Relaxed surfaces of GaCl2 (Pnna)

Miller indices refer to the conventional cell with roughly a = 7.2 Å, b = 9.6 Å, c = 9.3 Å. A slab's termination, or an adsorbate's site, needn't be the most stable one. Unless it was free, the lattice is the bulk crystal's, which may come from another functional.

A (001) slab (32 Cl and 16 Ga atoms), relaxed in r2SCAN+rVV10:
48
Lattice="7.1392 0 0 0 9.3769 0 0 0 31.8065" pbc="T T F"
Cl 4.792 2.965 7.037
Cl 5.917 6.412 7.037
Cl 7.117 0.409 8.182
Ga 5.354 4.688 8.236
Cl 3.592 8.967 8.182
Ga 2.534 2.371 8.882
Ga 1.035 7.006 8.882
Ga 5.354 0 9.392
Cl 7.101 4.285 9.508
Cl 3.608 5.092 9.508
Cl 4.745 1.687 10.669
Cl 5.964 7.69 10.669
Cl 1.183 1.704 11.668
Cl 2.387 7.673 11.668
Ga 1.785 0 12.897
Cl 3.524 4.251 12.954
Cl 0.046 5.126 12.954
Ga 5.944 2.346 13.543
Ga 4.765 7.031 13.543
Cl 3.525 0.426 14.157
Ga 1.785 4.688 14.208
Cl 0.045 8.951 14.157
Cl 1.169 2.984 15.432
Cl 2.401 6.393 15.432
Cl 4.739 2.984 16.374
Cl 5.97 6.393 16.374
Cl 7.094 0.426 17.65
Ga 5.354 4.688 17.599
Cl 3.615 8.951 17.65
Ga 2.374 2.346 18.264
Ga 1.195 7.031 18.264
Ga 5.354 0 18.909
Cl 7.094 4.251 18.852
Cl 3.615 5.126 18.852
Cl 4.752 1.704 20.138
Cl 5.957 7.673 20.138
Cl 1.175 1.687 21.138
Cl 2.394 7.69 21.138
Cl 3.531 4.285 22.299
Cl 0.039 5.092 22.299
Ga 1.785 0 22.414
Ga 6.104 2.371 22.925
Ga 4.605 7.006 22.925
Cl 3.547 0.409 23.625
Ga 1.785 4.688 23.57
Cl 0.022 8.967 23.625
Cl 1.222 2.965 24.77
Cl 2.348 6.412 24.77

A (102) slab (48 Cl and 24 Ga atoms), relaxed in r2SCAN+rVV10 with the first 34 atoms held:
72
Lattice="9.3769 0 0 0 17.1028 0 0 0 27.5648" pbc="T T F"
Ga 7.033 3.264 11.151
Cl 0.431 4.654 11.329
Cl 5.119 13.127 11.277
Ga 4.688 10.984 11.371
Cl 2.987 7.307 11.574
Cl 6.39 9.796 12.061
Ga 4.688 6.119 12.264
Cl 8.946 12.449 12.306
Cl 4.258 3.975 12.358
Ga 2.344 13.839 12.484
Cl 2.987 10.817 12.735
Cl 7.676 0.714 12.865
Ga 7.033 14.796 13.116
Cl 8.946 7.556 13.242
Ga 0 5.413 13.336
Cl 4.258 16.185 13.293
Cl 1.701 1.736 13.538
Cl 7.676 4.224 14.026
Ga 0 0.548 14.229
Cl 5.119 6.878 14.271
Cl 0.431 15.507 14.323
Ga 2.344 8.267 14.449
Cl 1.701 5.246 14.7
Cl 6.39 12.246 14.83
Ga 7.033 9.225 15.08
Cl 5.119 1.985 15.207
Cl 0.431 10.614 15.258
Ga 4.688 16.944 15.301
Cl 2.987 13.268 15.503
Cl 6.39 15.756 15.991
Cl 8.946 1.306 16.236
Ga 4.688 12.079 16.194
Cl 4.258 9.936 16.288
Ga 2.344 2.696 16.414
Cl 6.402 0.333 7.068
Cl 0.397 15.806 7.317
Ga 6.941 14.674 7.409
Cl 2.963 1.336 7.673
Ga 4.646 0.154 8.368
Cl 4.258 15.116 8.438
Cl 7.632 11.824 9.001
Cl 8.96 1.661 9.261
Ga 0.005 16.613 9.279
Ga 7.051 9.039 9.415
Cl 4.31 10.196 9.382
Cl 1.689 12.872 9.585
Cl 7.648 15.438 9.996
Ga 0.036 11.682 10.306
Cl 5.085 0.93 10.383
Cl 0.406 9.536 10.373
Ga 2.334 2.166 10.504
Cl 1.648 16.432 10.727
Cl 6.412 6.263 10.912
Cl 2.965 16.8 16.653
Cl 7.728 6.631 16.838
Ga 7.043 3.794 17.061
Cl 4.292 5.03 17.181
Cl 8.971 13.527 17.192
Ga 9.341 11.382 17.259
Cl 1.729 7.626 17.569
Cl 7.688 10.191 17.98
Cl 5.067 12.867 18.183
Ga 2.326 14.024 18.15
Cl 0.417 4.299 18.304
Ga 9.372 6.45 18.286
Cl 1.745 11.239 18.564
Cl 5.119 7.947 19.127
Ga 4.731 5.806 19.197
Cl 6.413 4.624 19.892
Cl 8.98 7.257 20.247
Ga 2.436 8.389 20.155
Cl 2.975 5.628 20.497

A (101) slab (32 Cl and 16 Ga atoms), relaxed in r2SCAN+rVV10 with the first 20 atoms held:
48
Lattice="9.3769 0 0 0 11.8153 0 0 0 24.4034" pbc="T T F"
Cl 6.39 4.843 10.001
Cl 7.676 10.751 10.001
Cl 8.946 2.338 10.37
Cl 5.119 8.246 10.37
Cl 2.987 5.582 10.976
Cl 1.701 11.49 10.976
Cl 5.119 1.356 11.115
Cl 8.946 7.264 11.115
Ga 2.344 2.607 11.745
Ga 2.344 8.515 11.745
Ga 7.033 3.3 12.659
Ga 7.033 9.208 12.659
Cl 0.431 4.552 13.289
Cl 4.258 10.459 13.289
Cl 7.676 0.325 13.427
Cl 6.39 6.233 13.427
Cl 4.258 3.569 14.033
Cl 0.431 9.477 14.033
Cl 1.701 1.065 14.402
Cl 2.987 6.972 14.402
Ga 7.068 4.915 7.311
Ga 6.998 10.822 7.311
Cl 0.385 0.196 7.581
Cl 4.303 6.104 7.581
Cl 6.427 1.819 7.784
Cl 7.639 7.727 7.784
Cl 0.42 5.131 8.341
Cl 4.268 11.038 8.341
Cl 2.99 2.631 8.679
Cl 1.699 8.538 8.679
Ga 4.644 1.272 8.978
Ga 0.045 7.18 8.978
Ga 0.031 0.304 9.713
Ga 4.657 6.212 9.713
Ga 4.72 5.604 14.691
Ga 9.346 11.511 14.691
Ga 9.332 4.636 15.425
Ga 4.733 10.543 15.425
Cl 7.678 3.277 15.724
Cl 6.387 9.185 15.724
Cl 5.109 0.777 16.063
Cl 8.956 6.685 16.063
Cl 1.738 4.089 16.62
Cl 2.95 9.996 16.62
Cl 5.074 5.712 16.823
Cl 8.992 11.619 16.823
Ga 2.379 0.993 17.092
Ga 2.309 6.901 17.092

A (100) slab (32 Cl and 16 Ga atoms), relaxed in r2SCAN+rVV10:
48
Lattice="9.3769 0 0 0 9.4145 0 0 0 30.6414" pbc="T T F"
Ga 7.033 2.354 7.328
Cl 4.333 1.622 8.223
Cl 0.355 3.085 8.223
Cl 7.655 0.605 9.334
Cl 6.41 4.102 9.334
Ga 0.037 1.818 9.968
Ga 4.651 2.89 9.968
Cl 1.684 0.523 10.498
Cl 3.004 4.184 10.498
Ga 7.033 7.061 10.81
Cl 5.127 1.715 11.748
Cl 8.938 2.992 11.748
Cl 0.416 6.468 11.749
Cl 4.272 7.653 11.749
Ga 2.344 2.354 12.855
Cl 6.41 5.237 12.919
Cl 7.656 8.885 12.919
Ga 4.662 6.454 13.512
Ga 0.026 7.667 13.512
Cl 2.99 5.185 14.126
Cl 1.699 8.936 14.126
Ga 7.033 2.354 14.18
Cl 8.961 6.447 15.271
Cl 5.105 7.675 15.271
Cl 4.272 1.74 15.371
Cl 0.416 2.967 15.371
Cl 7.678 0.478 16.516
Cl 6.387 4.229 16.516
Ga 2.344 7.061 16.461
Ga 9.351 1.747 17.129
Ga 4.715 2.96 17.129
Cl 1.721 0.529 17.722
Cl 2.967 4.178 17.722
Ga 7.033 7.061 17.787
Cl 5.104 1.761 18.892
Cl 8.961 2.946 18.892
Cl 0.439 6.423 18.893
Cl 4.25 7.699 18.893
Ga 2.344 2.354 19.831
Cl 6.372 5.231 20.143
Cl 7.693 8.891 20.143
Ga 4.726 6.525 20.674
Ga 9.339 7.597 20.674
Cl 2.967 5.313 21.308
Cl 1.721 8.809 21.308
Cl 9.022 6.33 22.418
Cl 5.043 7.792 22.418
Ga 2.344 7.061 23.314

A (011) slab (32 Cl and 16 Ga atoms), relaxed in r2SCAN+rVV10 with the first 18 atoms held:
48
Lattice="7.1392 0 0 0 13.2875 0 0 0 27.2274" pbc="T T F"
Ga 5.354 1.186 11.5
Ga 1.785 7.83 11.5
Cl 2.397 5.758 11.837
Cl 4.743 12.401 11.837
Cl 3.616 2.382 12.082
Cl 3.523 9.025 12.082
Cl 7.093 1.774 12.693
Cl 0.047 8.417 12.693
Ga 4.781 6.63 13.614
Ga 2.358 13.274 13.614
Cl 0.047 4.844 14.534
Cl 7.093 11.487 14.534
Cl 3.523 4.235 15.145
Cl 3.616 10.879 15.145
Cl 4.743 0.86 15.391
Cl 2.397 7.503 15.391
Ga 1.785 5.431 15.728
Ga 5.354 12.075 15.728
Ga 4.695 0.106 7.344
Cl 0.078 11.49 7.717
Cl 7.072 4.854 7.865
Cl 3.582 11.048 8.407
Cl 3.612 4.201 8.469
Cl 2.317 0.898 8.624
Cl 4.75 7.521 8.746
Ga 5.323 5.435 9.034
Ga 1.729 12.092 9.005
Cl 5.938 1.439 9.385
Cl 1.198 8.175 9.433
Ga 1.282 3.608 10.179
Ga 5.969 9.654 10.249
Cl 5.942 5.112 11.126
Cl 1.165 11.762 11.067
Cl 1.197 1.506 16.101
Cl 5.975 8.142 16.16
Ga 5.858 3.009 17.049
Ga 1.17 10.251 16.979
Cl 1.201 5.178 17.843
Cl 5.941 11.73 17.794
Ga 1.817 1.182 18.193
Ga 5.41 7.813 18.222
Cl 2.389 12.384 18.481
Cl 4.822 5.719 18.603
Cl 3.527 2.416 18.758
Cl 3.557 8.857 18.82
Cl 0.067 1.763 19.362
Cl 7.062 8.414 19.511
Ga 2.444 6.511 19.884

A (012) slab (48 Cl and 24 Ga atoms), relaxed in r2SCAN+rVV10 with the first 32 atoms held:
72
Lattice="7.1392 0 0 0 20.9842 0 0 0 28.0489" pbc="T T F"
Cl 7.093 11.657 11.177
Ga 1.785 0.768 11.347
Cl 5.966 8.038 11.588
Cl 3.616 10.886 11.563
Cl 3.523 1.717 12.279
Cl 1.173 4.566 12.254
Ga 5.354 11.836 12.495
Cl 0.047 0.947 12.665
Cl 4.743 13.909 12.831
Ga 1.211 9.453 12.973
Ga 4.781 19.945 12.973
Cl 4.743 4.997 13.114
Cl 0.047 17.959 13.28
Ga 5.354 7.07 13.451
Cl 1.173 14.34 13.691
Cl 3.523 17.188 13.667
Cl 3.616 8.019 14.382
Cl 5.966 10.868 14.358
Ga 1.785 18.138 14.598
Cl 7.093 7.249 14.769
Cl 2.397 20.211 14.935
Ga 2.358 5.263 15.076
Ga 5.928 15.755 15.076
Cl 2.397 11.299 15.218
Cl 7.093 3.276 15.384
Ga 1.785 13.372 15.554
Cl 3.616 2.506 15.77
Cl 5.966 20.642 15.795
Cl 3.523 14.321 16.485
Cl 1.173 17.17 16.461
Ga 5.354 3.456 16.701
Cl 0.047 13.551 16.872
Cl 7.018 20.143 6.969
Cl 3.515 19.369 7.336
Cl 5.886 16.51 7.382
Ga 5.247 20.287 8.238
Ga 1.037 18.128 8.633
Cl 4.738 1.395 8.668
Cl 0.068 5.441 8.996
Cl 4.786 13.43 8.959
Ga 4.735 7.238 9.163
Ga 5.381 15.517 9.237
Cl 3.558 4.739 9.448
Cl 1.197 1.765 9.505
Cl 5.914 19.319 10.119
Cl 3.605 16.415 10.196
Ga 1.733 5.533 10.406
Cl 7.105 15.7 10.569
Ga 5.944 2.825 10.742
Cl 2.36 7.634 10.712
Ga 2.527 13.859 10.801
Cl 2.372 19.673 11.042
Cl 4.768 5.535 17.007
Ga 4.612 11.349 17.247
Ga 1.196 1.399 17.307
Cl 4.779 17.574 17.337
Cl 0.035 9.508 17.48
Ga 5.406 19.675 17.643
Cl 1.225 5.889 17.93
Cl 3.535 8.793 17.853
Cl 5.942 2.458 18.544
Cl 3.582 20.469 18.601
Ga 1.758 9.691 18.812
Ga 2.404 17.97 18.886
Cl 2.353 11.777 19.09
Cl 7.071 19.767 19.053
Cl 2.401 2.829 19.381
Ga 6.103 7.08 19.415
Ga 1.892 4.921 19.811
Cl 3.624 5.839 20.713
Cl 1.253 8.698 20.667
Cl 0.121 5.065 21.08

A (010) slab (32 Cl and 16 Ga atoms), relaxed in r2SCAN+rVV10:
48
Lattice="7.1392 0 0 0 9.4145 0 0 0 32.6938" pbc="T T F"
Ga 6.033 2.1 7.267
Cl 1.236 0.507 7.54
Cl 4.797 9.18 7.769
Cl 3.477 3.069 8.82
Cl 7.043 6.527 8.809
Ga 1.847 1.696 9.264
Ga 5.331 7.746 9.374
Cl 0.005 2.864 9.682
Cl 3.575 6.518 9.69
Cl 2.422 0.496 10.986
Cl 5.973 8.905 11.12
Ga 1.246 7.064 11.451
Ga 4.765 2.383 11.808
Cl 2.362 4.185 12.271
Cl 5.949 5.161 12.291
Cl 0.033 1.708 13.58
Cl 3.604 7.641 13.57
Ga 1.755 2.986 13.996
Ga 5.367 6.405 13.994
Cl 3.511 1.739 14.423
Cl 7.096 7.66 14.433
Cl 1.168 4.226 15.695
Cl 4.745 5.178 15.699
Ga 2.354 7.034 16.241
Ga 5.923 2.327 16.453
Cl 1.175 0.471 16.995
Cl 4.738 8.933 16.999
Cl 3.527 2.953 18.261
Cl 7.081 6.446 18.271
Ga 1.797 1.698 18.7
Ga 5.325 7.693 18.697
Cl 0.035 2.934 19.124
Cl 3.602 6.416 19.114
Cl 2.379 0.454 20.403
Cl 5.932 8.893 20.423
Ga 1.195 7.091 20.886
Ga 4.815 2.357 21.243
Cl 2.403 4.198 21.574
Cl 5.991 5.203 21.708
Cl 0.005 1.811 23.003
Cl 3.575 7.571 23.012
Ga 1.762 3.039 23.319
Ga 5.416 6.404 23.429
Cl 3.474 1.82 23.885
Cl 7.046 7.776 23.874
Cl 1.227 4.473 24.925
Cl 4.806 5.214 25.153
Ga 2.463 6.807 25.427

A (120) slab (48 Cl and 24 Ga atoms), relaxed in r2SCAN+rVV10 with the first 32 atoms held:
72
Lattice="9.4145 0 0 0 17.0822 0 0 0 27.2533" pbc="T T F"
Ga 2.354 10.841 11.002
Cl 7.677 5.282 11.333
Cl 2.97 13.901 11.281
Cl 5.188 2.62 11.561
Cl 4.226 8.495 11.774
Cl 1.737 5.833 12.002
Cl 6.445 14.296 12.053
Ga 7.061 0.274 12.332
Cl 0.481 16.013 12.445
Ga 6.419 4.065 12.647
Ga 7.703 12.607 12.647
Cl 0.481 9.2 12.848
Ga 7.061 7.857 12.962
Cl 6.445 10.917 13.241
Cl 1.737 2.298 13.292
Cl 4.226 16.719 13.52
Cl 5.188 5.511 13.733
Cl 7.677 2.849 13.961
Cl 2.97 11.312 14.012
Ga 2.354 14.373 14.292
Cl 8.933 13.029 14.405
Ga 2.995 1.082 14.606
Ga 1.712 9.623 14.606
Cl 8.933 6.217 14.808
Ga 2.354 4.873 14.921
Cl 2.97 7.933 15.2
Cl 7.677 16.397 15.252
Cl 5.188 13.735 15.48
Cl 4.226 2.527 15.693
Cl 1.737 16.948 15.921
Cl 6.445 8.328 15.972
Ga 7.061 11.389 16.251
Cl 0.044 1.286 7.329
Cl 7.823 11.221 7.538
Cl 5.193 8.695 7.64
Cl 6.576 3.249 8.193
Ga 6.768 6.3 8.631
Ga 7.894 1.61 8.744
Ga 6.447 10.066 8.76
Cl 0.48 15.013 8.935
Ga 7.252 13.795 9.121
Cl 1.74 8.23 9.345
Cl 6.649 16.953 9.271
Cl 4.29 5.633 9.623
Cl 5.241 11.531 9.865
Cl 2.956 0.174 10.112
Cl 7.609 8.764 10.119
Ga 2.201 2.812 10.442
Cl 8.897 2.051 10.706
Ga 2.973 7.058 10.685
Ga 1.675 15.564 10.661
Cl 8.916 12.168 10.879
Cl 0.499 10.061 16.374
Cl 0.517 3.096 16.547
Ga 7.74 6.665 16.592
Ga 6.442 15.171 16.568
Ga 7.214 2.336 16.811
Cl 6.459 4.974 17.141
Cl 1.805 13.466 17.134
Cl 4.174 10.699 17.388
Cl 5.125 16.596 17.63
Cl 7.674 14 17.908
Cl 2.765 5.277 17.983
Ga 2.162 8.435 18.133
Cl 8.934 7.216 18.318
Ga 1.521 3.537 18.509
Ga 2.967 12.164 18.493
Ga 2.646 15.929 18.622
Cl 2.839 1.898 19.06
Cl 4.221 13.535 19.614
Cl 1.591 11.008 19.715
Cl 9.37 3.862 19.924

A (112) slab (48 Cl and 24 Ga atoms), relaxed in r2SCAN+rVV10 with the first 26 atoms held:
72
Lattice="11.7854 0 0 3.1359 14.7544 0 0 0 26.0482" pbc="T T F"
Cl 9.938 10.319 10.927
Cl 1.848 1.696 11.496
Ga 10.654 2.67 11.503
Cl 9.721 5.625 11.52
Cl 4.101 9.475 11.829
Cl 10.548 13.752 12.141
Cl 7.146 12.046 12.359
Ga 6.974 3.002 12.612
Cl 7.559 8.426 12.591
Ga 8.542 10.38 12.612
Ga 3.294 4.154 12.733
Cl 6.264 5.071 12.692
Cl 13.996 14.589 12.835
Cl 5.25 1.799 13.213
Ga 4.167 12.234 13.315
Ga 10.704 6.008 13.436
Cl 12.982 11.317 13.356
Ga 12.272 13.385 13.436
Cl 11.687 7.962 13.457
Cl 12.1 4.342 13.689
Cl 8.698 2.636 13.907
Cl 3.359 6.913 14.219
Cl 9.525 10.763 14.528
Ga 8.592 13.718 14.545
Cl 5.613 14.692 14.552
Cl 9.308 6.069 15.121
Cl 3.21 13.005 6.86
Cl 2.545 5.774 7.331
Cl 2.152 1.159 7.928
Ga 6.018 13.24 7.947
Cl 3.161 9.364 8.482
Cl 11.525 7.558 8.712
Ga 12.92 5.848 8.922
Ga 14.326 13.372 8.88
Cl 10.399 0.666 9.086
Cl 11.82 3.967 9.103
Cl 6.588 10.215 9.287
Ga 10.819 14.506 9.444
Cl 12.65 12.139 9.539
Cl 5.579 6.948 9.736
Ga 3.212 1.643 9.788
Cl 4.278 3.514 9.802
Ga 4.831 8.994 9.82
Ga 8.31 7.873 9.863
Cl 7.692 14.653 10.016
Cl 4.319 13.048 10.141
Cl 7.688 2.484 10.595
Ga 13.016 9.081 10.704
Cl 2.074 6.321 10.896
Cl 5.387 10.067 15.152
Ga 6.23 7.307 15.344
Cl 11.558 13.904 15.453
Cl 3.142 3.34 15.907
Cl 11.554 1.735 16.032
Ga 2.63 7.394 16.228
Ga 10.936 8.514 16.185
Cl 3.183 12.874 16.247
Cl 13.667 9.44 16.312
Ga 4.249 14.745 16.26
Cl 6.596 4.249 16.509
Ga 8.427 1.882 16.605
Cl 12.658 6.173 16.761
Cl 7.426 12.421 16.945
Cl 5.711 0.968 16.962
Ga 6.326 10.54 17.126
Ga 4.92 3.016 17.169
Cl 7.72 8.83 17.336
Cl 4.3 7.024 17.566
Cl 2.172 0.474 18.121
Ga 1.443 3.148 18.101
Cl 4.915 10.614 18.718
Cl 4.25 3.383 19.188

A (110) slab (32 Cl and 16 Ga atoms), relaxed in r2SCAN+rVV10 with the first 18 atoms held:
48
Lattice="9.4145 0 0 0 11.7854 0 0 0 25.7483" pbc="T T F"
Ga 7.061 1.031 10.49
Cl 5.188 7.412 10.91
Ga 1.712 3.244 11.454
Ga 6.419 9.136 11.454
Cl 5.188 10.861 11.998
Ga 7.061 5.456 12.418
Cl 2.97 1.848 12.576
Cl 1.737 7.684 12.65
Cl 8.933 0.098 12.777
Cl 0.481 4.227 12.972
Cl 7.677 8.426 13.098
Cl 6.445 2.477 13.172
Ga 2.354 10.654 13.33
Cl 4.226 5.25 13.75
Ga 7.703 1.081 14.294
Ga 2.995 6.974 14.294
Cl 4.226 8.698 14.838
Ga 2.354 3.294 15.258
Cl 1.525 0.234 7.091
Cl 8.821 4.148 7.169
Cl 6.299 6.633 7.509
Ga 2.024 3.064 7.751
Cl 4.165 9.64 7.976
Ga 7.602 5.316 8.576
Ga 2.93 11.306 8.602
Cl 4.116 1.268 9.172
Ga 2.547 7.776 9.704
Cl 6.418 3.931 9.847
Cl 7.639 9.842 9.81
Cl 0.508 2.186 9.947
Cl 8.897 6.321 10.049
Cl 2.915 4.637 10.294
Cl 1.768 10.486 10.303
Cl 7.646 5.624 15.445
Cl 6.5 11.473 15.454
Cl 0.517 9.79 15.7
Cl 8.906 2.139 15.801
Cl 2.996 0.394 15.901
Cl 1.775 6.268 15.938
Ga 6.867 8.334 16.045
Cl 5.299 3.056 16.576
Ga 6.484 4.804 17.146
Ga 1.812 10.794 17.172
Cl 5.249 6.47 17.773
Ga 7.391 1.261 17.998
Cl 3.116 9.477 18.239
Cl 0.593 0.177 18.579
Cl 7.889 4.09 18.657

A (121) slab (48 Cl and 24 Ga atoms), relaxed in r2SCAN+rVV10 with the first 28 atoms held:
72
Lattice="11.8153 0 0 -3.1877 14.7433 0 0 0 25.8611" pbc="T T F"
Cl 3.988 2.362 10.588
Cl 3.785 14.542 11.035
Cl 1.655 8.981 11.208
Cl -1.832 10.649 11.48
Cl 4.639 6.417 11.655
Cl 1.065 0.616 12.027
Cl 5.058 10.074 11.954
Cl -0.238 3.825 12.145
Cl 6.652 3.25 12.619
Ga 1.706 6.233 12.64
Ga 7.614 6.233 12.64
Cl -1.269 7.235 12.647
Ga 4.599 2.494 12.684
Ga 3.006 9.866 12.684
Cl 9.477 1.139 13.242
Ga -0.286 1.896 13.177
Ga -1.879 9.267 13.177
Cl 2.395 11.898 13.214
Ga -0.58 12.9 13.221
Ga 5.327 12.9 13.221
Cl 4.552 0.565 13.716
Cl 3.249 3.774 13.834
Cl 7.883 9.059 13.907
Cl 8.302 12.716 14.206
Cl 2.958 8.484 14.381
Cl -0.529 10.152 14.653
Cl 9.157 4.592 14.826
Cl 0.325 2.028 15.273
Cl 8.009 7.158 7.026
Cl 5.877 13.486 7.573
Cl 5.506 0.266 7.882
Cl 5.335 4.93 8.432
Cl -2.495 14.308 8.42
Cl 4.035 8.217 8.568
Ga 8.825 7.053 8.991
Cl -0.915 7.794 9.028
Ga 5.805 10.358 9.108
Cl 3.054 11.609 9.057
Ga 7.235 14.166 9.086
Ga 0.08 10.445 9.292
Ga 4.021 6.25 9.546
Ga 0.883 2.206 9.597
Ga 6.75 2.619 9.598
Cl 1.961 5.53 9.646
Ga 2.428 13.658 9.565
Cl 9.983 1.498 9.722
Cl 8.847 5.073 9.95
Cl 7.589 8.288 10.372
Cl 0.399 13.352 10.377
Cl 7.168 12.764 10.778
Cl 5.773 6.369 15.083
Cl 0.728 5.782 15.485
Cl 5.352 10.845 15.489
Cl 4.094 14.06 15.911
Cl 6.146 2.891 16.139
Cl -0.835 13.603 16.215
Ga 9.379 1.771 16.263
Ga 3.431 2.184 16.264
Ga 10.514 5.475 16.297
Ga 8.92 12.883 16.315
Ga 1.046 8.688 16.569
Ga 5.706 4.967 16.775
Cl 9.887 7.524 16.804
Ga 7.136 8.776 16.753
Cl 2.041 11.339 16.833
Ga 4.117 12.08 16.87
Cl 8.907 10.916 17.293
Cl 3.621 4.825 17.441
Cl 7.606 14.203 17.429
Cl 10.623 4.124 17.979
Cl 7.065 5.647 18.288
Cl 4.933 11.975 18.835

A (111) slab (48 Cl and 24 Ga atoms), relaxed in r2SCAN+rVV10 with the first 42 atoms held:
72
Lattice="11.7854 0 0 -4.3248 10.9953 0 0 0 31.0889" pbc="T T F"
Ga 5.456 0.312 11.506
Ga 3.294 5.81 11.506
Cl 2.477 1.23 11.834
Cl 6.264 6.689 11.77
Cl 8.698 3.99 12.114
Cl 8.426 0.136 12.407
Cl 0.315 5.672 12.47
Ga -1.081 7.329 12.781
Cl 7.559 9.89 12.781
Ga 1.081 0.732 13.444
Cl -0.098 9.166 13.445
Cl -0.315 2.389 13.755
Cl 3.359 7.925 13.818
Cl 3.087 4.071 14.112
Cl -2.477 6.831 14.392
Cl 5.522 1.372 14.455
Ga 8.492 2.251 14.719
Ga 6.329 7.749 14.719
Cl 6.536 4.633 15.043
Ga 4.811 3.298 15.213
Cl 2.064 0.462 15.379
Cl 5.396 10.533 15.71
Ga 2.649 7.697 15.876
Cl 0.925 6.362 16.046
Ga 1.131 3.247 16.37
Ga -1.031 8.744 16.37
Cl 1.939 9.623 16.634
Cl 9.938 4.164 16.697
Cl 4.373 6.924 16.977
Cl 4.101 3.07 17.27
Cl 7.775 8.606 17.334
Cl 7.559 1.829 17.644
Ga 6.379 10.263 17.645
Cl -0.098 1.106 18.308
Ga 8.542 3.667 18.308
Cl 7.146 5.323 18.618
Cl -0.965 10.859 18.682
Cl -1.238 7.006 18.975
Cl 1.197 4.306 19.319
Cl 4.984 9.766 19.255
Ga 4.167 5.185 19.583
Ga 2.005 10.683 19.583
Cl 2.632 9.139 7.086
Cl 0.181 6.809 8.135
Ga 1.214 8.696 8.608
Cl 7.695 5.095 8.944
Cl -0.23 10.311 8.999
Cl 7.472 1.189 9.233
Cl 5.56 9.441 9.588
Ga -1.263 5.011 9.823
Ga -3.576 10.299 9.924
Ga 9.119 0.355 10.338
Cl 10.933 1.623 10.253
Cl 2.179 8.445 10.606
Cl -2.112 7.538 10.863
Ga 6.999 4.77 10.976
Cl 5.264 3.441 11.116
Cl 2.196 7.555 19.973
Ga 0.462 6.225 20.113
Cl 9.572 3.457 20.226
Cl 5.282 2.551 20.483
Cl -3.473 9.373 20.835
Ga -1.658 10.64 20.751
Ga 11.036 0.696 21.165
Ga 8.724 5.984 21.266
Cl 1.901 1.555 21.5
Cl -0.011 9.807 21.856
Cl 7.691 0.685 22.089
Cl -0.234 5.9 22.145
Ga 6.246 2.299 22.48
Cl 7.28 4.186 22.954
Cl 4.828 1.856 24.003

A (001) slab (48 Cl and 24 Ga atoms), relaxed in r2SCAN+rVV10 with the first 28 atoms held:
72
Lattice="7.1392 0 0 0 9.3769 0 0 0 41.221" pbc="T T F"
Cl 1.173 2.987 15.422
Cl 2.397 6.39 15.422
Cl 4.743 2.987 16.384
Cl 5.966 6.39 16.384
Cl 7.093 0.431 17.641
Ga 5.354 4.688 17.615
Cl 3.616 8.946 17.641
Ga 2.358 2.344 18.257
Ga 1.211 7.033 18.257
Ga 5.354 0 18.899
Cl 7.093 4.258 18.873
Cl 3.616 5.119 18.873
Cl 4.743 1.701 20.129
Cl 5.966 7.676 20.129
Cl 1.173 1.701 21.092
Cl 2.397 7.676 21.092
Ga 1.785 0 22.322
Cl 3.523 4.258 22.348
Cl 0.047 5.119 22.348
Ga 5.928 2.344 22.964
Ga 4.781 7.033 22.964
Cl 3.523 0.431 23.58
Ga 1.785 4.688 23.606
Cl 0.047 8.946 23.58
Cl 1.173 2.987 24.837
Cl 2.397 6.39 24.837
Cl 4.743 2.987 25.799
Cl 5.966 6.39 25.799
Cl 4.79 2.964 7.023
Cl 5.919 6.413 7.023
Cl 7.117 0.409 8.176
Ga 5.354 4.688 8.222
Cl 3.592 8.968 8.176
Ga 2.535 2.37 8.871
Ga 1.034 7.007 8.871
Ga 5.354 0 9.387
Cl 7.1 4.284 9.493
Cl 3.609 5.093 9.493
Cl 4.745 1.687 10.663
Cl 5.964 7.69 10.663
Cl 1.182 1.704 11.665
Cl 2.387 7.673 11.665
Ga 1.785 0 12.895
Cl 3.526 4.253 12.942
Cl 0.043 5.124 12.942
Ga 5.945 2.347 13.543
Ga 4.764 7.03 13.543
Cl 3.525 0.426 14.154
Ga 1.785 4.688 14.193
Cl 0.045 8.951 14.154
Ga 5.354 4.688 27.028
Cl 7.094 0.426 27.067
Cl 3.614 8.951 27.067
Ga 2.375 2.347 27.678
Ga 1.194 7.03 27.678
Ga 5.354 0 28.326
Cl 7.096 4.253 28.279
Cl 3.613 5.124 28.279
Cl 4.752 1.704 29.556
Cl 5.957 7.673 29.556
Cl 1.175 1.687 30.558
Cl 2.394 7.69 30.558
Cl 3.53 4.284 31.728
Cl 0.04 5.093 31.728
Ga 1.785 0 31.834
Ga 6.105 2.37 32.35
Ga 4.604 7.007 32.35
Cl 3.547 0.409 33.045
Ga 1.785 4.688 32.999
Cl 0.023 8.968 33.045
Cl 1.22 2.964 34.198
Cl 2.349 6.413 34.198
